Relaxed structures from a DFT study of SiI4 adsorbed on Si-terminated hexagonal MoSi2(10-11)

They can include metastable forms and reference structures, such as a clean host or a free molecule. Learned potentials proposed many of the starting structures, and made any amorphous part.

A slab (I4Mo18Si43), relaxed in rev-vdW-DF2 with the first 27 atoms held:
65
Lattice="10.3614 0 0 -1.1248 10.3002 0 0 0 27.5" pbc="T T F"
Si 4.466 0.665 6
Si 9.451 2.389 6.018
Si 7.545 4.098 6
Si 2.169 5.822 6.018
Si 0.262 7.532 6
Si 5.248 9.255 6.018
Si 1.502 1.751 6.596
Si 4.58 5.184 6.596
Si 7.659 8.617 6.596
Si 7.383 1.099 7.139
Mo 5.476 2.832 7.148
Si 0.1 4.532 7.139
Mo 8.555 6.265 7.148
Si 3.179 7.965 7.139
Mo 1.273 9.699 7.148
Mo 9.818 0.487 7.717
Mo 2.536 3.92 7.717
Mo 5.614 7.354 7.717
Si 3.408 1.566 8.296
Mo 8.417 3.292 8.287
Si 6.487 4.999 8.296
Mo 1.134 6.726 8.287
Si -0.796 8.433 8.296
Mo 4.213 10.159 8.287
Si 0.491 2.657 8.839
Si 3.57 6.09 8.839
Si 6.649 9.524 8.839
Si 1.39 0.372 9.374
Si 6.365 2.106 9.43
Si 4.47 3.806 9.375
Si 9.443 5.537 9.432
Si 7.549 7.239 9.375
Si 2.162 8.973 9.429
Si 8.77 1.48 10.084
Si 1.487 4.917 10.085
Si 4.567 8.344 10.078
Mo 2.342 2.561 10.478
Mo 5.424 5.989 10.476
Mo 8.498 9.424 10.48
Si 4.273 0.842 10.591
Si 7.354 4.272 10.592
Si 0.072 7.706 10.593
Mo 6.704 0.191 11.171
Mo 9.783 3.622 11.18
Mo 2.505 7.061 11.173
Mo 5.259 3.052 11.616
Mo 8.339 6.489 11.617
Mo 1.057 9.921 11.61
Si 0.319 1.277 11.837
Si 3.397 4.715 11.838
Si 6.47 8.147 11.837
Si 7.659 2.402 12.23
Si 0.376 5.836 12.236
Si 3.456 9.27 12.228
Si 8.767 0.014 12.832
Si 3.22 1.731 12.826
Si 1.496 3.455 12.832
Si 6.305 5.171 12.826
Si 4.575 6.883 12.826
Si 9.39 8.605 12.827
I 1.501 6.89 15.544
I 4.226 9.842 15.508
I 1.511 0.383 16.306
Si 2.159 9.018 16.606
I 2.619 8.668 18.99

A slab (I4Mo18Si43), relaxed in rev-vdW-DF2 with the first 27 atoms held:
65
Lattice="10.3614 0 0 -1.1248 10.3002 0 0 0 27.5" pbc="T T F"
Si 4.466 0.665 6
Si 9.451 2.389 6.018
Si 7.545 4.098 6
Si 2.169 5.822 6.018
Si 0.262 7.532 6
Si 5.248 9.255 6.018
Si 1.502 1.751 6.596
Si 4.58 5.184 6.596
Si 7.659 8.617 6.596
Si 7.383 1.099 7.139
Mo 5.476 2.832 7.148
Si 0.1 4.532 7.139
Mo 8.555 6.265 7.148
Si 3.179 7.965 7.139
Mo 1.273 9.699 7.148
Mo 9.818 0.487 7.717
Mo 2.536 3.92 7.717
Mo 5.614 7.354 7.717
Si 3.408 1.566 8.296
Mo 8.417 3.292 8.287
Si 6.487 4.999 8.296
Mo 1.134 6.726 8.287
Si -0.796 8.433 8.296
Mo 4.213 10.159 8.287
Si 0.491 2.657 8.839
Si 3.57 6.09 8.839
Si 6.649 9.524 8.839
Si 1.392 0.372 9.375
Si 6.366 2.107 9.429
Si 4.469 3.806 9.374
Si 9.444 5.539 9.43
Si 7.549 7.239 9.375
Si 2.161 8.971 9.432
Si 8.771 1.477 10.078
Si 1.488 4.913 10.084
Si 4.566 8.35 10.085
Mo 2.34 2.557 10.48
Mo 5.421 5.995 10.478
Mo 8.503 9.422 10.476
Si 4.275 0.839 10.593
Si 7.351 4.275 10.591
Si 0.072 7.705 10.592
Mo 6.709 0.195 11.172
Mo 9.783 3.625 11.171
Mo 2.501 7.055 11.18
Mo 5.26 3.055 11.61
Mo 8.338 6.486 11.616
Mo 1.056 9.922 11.617
Si 0.312 1.28 11.838
Si 3.398 4.711 11.837
Si 6.477 8.149 11.839
Si 7.66 2.403 12.228
Si 0.377 5.835 12.23
Si 3.455 9.269 12.237
Si 8.78 0.018 12.826
Si 3.233 1.739 12.827
Si 1.485 3.447 12.832
Si 6.299 5.165 12.826
Si 4.576 6.889 12.831
Si 9.383 8.604 12.827
I 5.709 0.034 15.544
I 8.426 2.991 15.499
I 4.587 3.827 16.304
Si 6.363 2.165 16.603
I 6.83 1.819 18.987

A slab (I4Mo18Si43), relaxed in rev-vdW-DF2 with the first 27 atoms held:
65
Lattice="10.3614 0 0 -1.1248 10.3002 0 0 0 27.5" pbc="T T F"
Si 4.466 0.665 6
Si 9.451 2.389 6.018
Si 7.545 4.098 6
Si 2.169 5.822 6.018
Si 0.262 7.532 6
Si 5.248 9.255 6.018
Si 1.502 1.751 6.596
Si 4.58 5.184 6.596
Si 7.659 8.617 6.596
Si 7.383 1.099 7.139
Mo 5.476 2.832 7.148
Si 0.1 4.532 7.139
Mo 8.555 6.265 7.148
Si 3.179 7.965 7.139
Mo 1.273 9.699 7.148
Mo 9.818 0.487 7.717
Mo 2.536 3.92 7.717
Mo 5.614 7.354 7.717
Si 3.408 1.566 8.296
Mo 8.417 3.292 8.287
Si 6.487 4.999 8.296
Mo 1.134 6.726 8.287
Si -0.796 8.433 8.296
Mo 4.213 10.159 8.287
Si 0.491 2.657 8.839
Si 3.57 6.09 8.839
Si 6.649 9.524 8.839
Si 1.391 0.372 9.375
Si 6.364 2.103 9.432
Si 4.471 3.806 9.375
Si 9.444 5.54 9.43
Si 7.549 7.24 9.374
Si 2.16 8.973 9.43
Si 8.767 1.482 10.088
Si 1.485 4.913 10.082
Si 4.565 8.348 10.085
Mo 2.345 2.557 10.472
Mo 5.423 5.993 10.479
Mo 8.501 9.427 10.476
Si 4.274 0.84 10.597
Si 7.351 4.272 10.592
Si 0.069 7.705 10.595
Mo 6.705 0.191 11.181
Mo 9.781 3.624 11.169
Mo 2.501 7.059 11.168
Mo 5.257 3.057 11.62
Mo 8.34 6.488 11.614
Mo 1.056 9.919 11.617
Si 0.322 1.284 11.84
Si 3.396 4.719 11.834
Si 6.476 8.146 11.831
Si 7.66 2.411 12.24
Si 0.378 5.828 12.236
Si 3.456 9.264 12.233
Si 8.777 0.024 12.828
Si 3.208 1.745 12.831
Si 1.484 3.462 12.817
Si 6.31 5.178 12.832
Si 4.563 6.885 12.83
Si 9.366 8.599 12.822
I 1.063 7.362 15.544
I 9.808 3.714 15.909
I 3.432 4.228 16.307
Si 1.225 5.208 16.747
I 0.918 5.569 19.152

A slab (I4Mo18Si43), relaxed in rev-vdW-DF2 with the first 27 atoms held:
65
Lattice="10.3614 0 0 -1.1248 10.3002 0 0 0 27.5" pbc="T T F"
Si 4.466 0.665 6
Si 9.451 2.389 6.018
Si 7.545 4.098 6
Si 2.169 5.822 6.018
Si 0.262 7.532 6
Si 5.248 9.255 6.018
Si 1.502 1.751 6.596
Si 4.58 5.184 6.596
Si 7.659 8.617 6.596
Si 7.383 1.099 7.139
Mo 5.476 2.832 7.148
Si 0.1 4.532 7.139
Mo 8.555 6.265 7.148
Si 3.179 7.965 7.139
Mo 1.273 9.699 7.148
Mo 9.818 0.487 7.717
Mo 2.536 3.92 7.717
Mo 5.614 7.354 7.717
Si 3.408 1.566 8.296
Mo 8.417 3.292 8.287
Si 6.487 4.999 8.296
Mo 1.134 6.726 8.287
Si -0.796 8.433 8.296
Mo 4.213 10.159 8.287
Si 0.491 2.657 8.839
Si 3.57 6.09 8.839
Si 6.649 9.524 8.839
Si 1.391 0.373 9.374
Si 6.364 2.106 9.43
Si 4.47 3.806 9.375
Si 9.442 5.537 9.433
Si 7.55 7.239 9.375
Si 2.161 8.973 9.43
Si 8.768 1.481 10.085
Si 1.485 4.915 10.088
Si 4.564 8.346 10.082
Mo 2.343 2.56 10.476
Mo 5.424 5.99 10.472
Mo 8.502 9.426 10.479
Si 4.272 0.838 10.595
Si 7.352 4.273 10.597
Si 0.068 7.705 10.591
Mo 6.705 0.192 11.168
Mo 9.783 3.624 11.181
Mo 2.499 7.058 11.169
Mo 5.26 3.052 11.617
Mo 8.335 6.49 11.62
Mo 1.057 9.921 11.613
Si 0.318 1.279 11.831
Si 3.401 4.718 11.84
Si 6.475 8.152 11.834
Si 7.66 2.397 12.233
Si 0.378 5.844 12.24
Si 3.456 9.261 12.235
Si 8.767 0.017 12.831
Si 3.207 1.731 12.823
Si 1.494 3.458 12.828
Si 6.287 5.178 12.831
Si 4.563 6.895 12.816
Si 9.389 8.611 12.832
I 5.247 0.43 15.547
I 2.53 7.067 15.905
I 6.509 7.613 16.321
Si 4.293 8.576 16.748
I 3.97 8.934 19.152

A slab (I4Mo18Si43), relaxed in rev-vdW-DF2 with the first 27 atoms held:
65
Lattice="10.3614 0 0 -1.1248 10.3002 0 0 0 27.5" pbc="T T F"
Si 4.466 0.665 6
Si 9.451 2.389 6.018
Si 7.545 4.098 6
Si 2.169 5.822 6.018
Si 0.262 7.532 6
Si 5.248 9.255 6.018
Si 1.502 1.751 6.596
Si 4.58 5.184 6.596
Si 7.659 8.617 6.596
Si 7.383 1.099 7.139
Mo 5.476 2.832 7.148
Si 0.1 4.532 7.139
Mo 8.555 6.265 7.148
Si 3.179 7.965 7.139
Mo 1.273 9.699 7.148
Mo 9.818 0.487 7.717
Mo 2.536 3.92 7.717
Mo 5.614 7.354 7.717
Si 3.408 1.566 8.296
Mo 8.417 3.292 8.287
Si 6.487 4.999 8.296
Mo 1.134 6.726 8.287
Si -0.796 8.433 8.296
Mo 4.213 10.159 8.287
Si 0.491 2.657 8.839
Si 3.57 6.09 8.839
Si 6.649 9.524 8.839
Si 1.391 0.373 9.373
Si 6.366 2.105 9.43
Si 4.47 3.806 9.373
Si 9.443 5.538 9.432
Si 7.55 7.238 9.374
Si 2.162 8.973 9.431
Si 8.77 1.479 10.085
Si 1.486 4.917 10.087
Si 4.568 8.343 10.077
Mo 2.341 2.56 10.477
Mo 5.422 5.989 10.479
Mo 8.504 9.422 10.472
Si 4.274 0.844 10.591
Si 7.354 4.273 10.591
Si 0.072 7.707 10.591
Mo 6.709 0.19 11.18
Mo 9.78 3.624 11.183
Mo 2.501 7.062 11.185
Mo 5.258 3.053 11.614
Mo 8.338 6.489 11.62
Mo 1.059 9.924 11.611
Si 0.318 1.279 11.838
Si 3.395 4.713 11.836
Si 6.47 8.145 11.832
Si 7.656 2.407 12.235
Si 0.375 5.843 12.238
Si 3.461 9.271 12.225
Si 8.778 0.018 12.813
Si 3.22 1.741 12.821
Si 1.494 3.456 12.831
Si 6.3 5.167 12.83
Si 4.57 6.88 12.829
Si 9.392 8.615 12.824
I 3.379 9.869 15.595
I 7.784 1.84 16.019
I 6.913 8.111 16.216
Si 5.549 10.068 16.77
I 5.162 10.198 19.188
